Relaxed crystal structures

Sr3Rh2Sb2 (Pbcm), relaxed in r2SCAN+rVV10:
{"group": "Pbcm", "cell": {"a": 6.037, "b": 8.645, "c": 14.085}, "sites": [["Sr", "4d", 0.1404, 0.2477, 0.25], ["Sr", "8e", 0.355, 0.6051, 0.0981], ["Rh", "8e", 0.1223, 0.5292, 0.585], ["Sb", "4c", 0.1193, 0.25, 0], ["Sb", "4d", 0.3432, 0.8998, 0.25]]}

Sr3Sn4Sb (I4/mcm), relaxed in r2SCAN+rVV10:
{"group": "I4/mcm", "cell": {"a": 8.91, "c": 12.696}, "sites": [["Sr", "4a", 0, 0, 0.25], ["Sr", "8h", 0.1651, 0.6651, 0], ["Sn", "16l", 0.1437, 0.6437, 0.308], ["Sb", "4c", 0, 0, 0]]}

Sr3Sn4Sb (Cmc21), relaxed in r2SCAN+rVV10:
{"group": "Cmc2_1", "cell": {"a": 10.493, "b": 8.712, "c": 10.905}, "sites": [["Sr", "4a", 0, 0.639, 0.25], ["Sr", "8b", 0.2038, -0.0076, -0.0082], ["Sn", "4a", 0, 0.0361, 0.2421], ["Sn", "4a", 0, 0.3004, 0.0528], ["Sn", "8b", 0.1989, 0.2853, 0.2452], ["Sb", "4a", 0, 0.325, 0.4513]]}

Sr4GaSb (Pnma), relaxed in r2SCAN+rVV10:
{"group": "Pnma", "cell": {"a": 8.528, "b": 5.174, "c": 19.699}, "sites": [["Sr", "4c", 0.0187, 0.25, 0.0644], ["Sr", "4c", 0.028, 0.25, 0.7789], ["Sr", "4c", 0.1375, 0.25, 0.3518], ["Sr", "4c", 0.1386, 0.25, 0.5605], ["Ga", "4c", 0.2391, 0.25, 0.932], ["Sb", "4c", 0.2653, 0.25, 0.1916]]}

Sr2Rh2Sb (C2/c), relaxed in r2SCAN+rVV10:
{"group": "C2/c", "cell": {"a": 10.119, "b": 5.971, "c": 8.096, "beta": 102.35}, "sites": [["Sr", "8f", 0.1472, 0.1372, 0.1456], ["Rh", "8f", 0.133, 0.3628, 0.5007], ["Sb", "4e", 0, 0.6148, 0.25]]}

Sr2Rh2Sb (C2/c), relaxed in r2SCAN:
{"group": "C2/c", "cell": {"a": 10.171, "b": 6.011, "c": 8.126, "beta": 102.25}, "sites": [["Sr", "8f", 0.1475, 0.1366, 0.1459], ["Rh", "8f", 0.1326, 0.3628, 0.5008], ["Sb", "4e", 0, 0.6123, 0.25]]}

Sr2Pd2Sb (C2/c), relaxed in r2SCAN+rVV10:
{"group": "C2/c", "cell": {"a": 10.147, "b": 5.891, "c": 8.494, "beta": 103.39}, "sites": [["Sr", "8f", 0.1492, 0.1449, 0.1508], ["Pd", "8f", 0.1306, 0.3748, 0.4931], ["Sb", "4e", 0, 0.6604, 0.25]]}

Sr3Rh2Sb3 (Cmcm), relaxed in r2SCAN+rVV10:
{"group": "Cmcm", "cell": {"a": 4.63, "b": 11.631, "c": 15.623}, "sites": [["Sr", "4c", 0, 0.1382, 0.25], ["Sr", "8f", 0, 0.4241, 0.1091], ["Rh", "8f", 0, 0.2886, 0.5987], ["Sb", "4c", 0, 0.8351, 0.25], ["Sb", "8f", 0, 0.1423, 0.0369]]}

Sr4GaSb (Pmn21), relaxed in r2SCAN+rVV10:
{"group": "Pmn2_1", "cell": {"a": 5.274, "b": 8.346, "c": 9.877}, "sites": [["Sr", "2a", 0, 0.787, 0.68], ["Sr", "2a", 0, 0.2496, 0.8304], ["Sr", "2a", 0, 0.9078, 0.0862], ["Sr", "2a", 0, 0.3904, 0.4331], ["Ga", "2a", 0, 0.0075, 0.4051], ["Sb", "2a", 0, 0.4982, 0.1146]]}
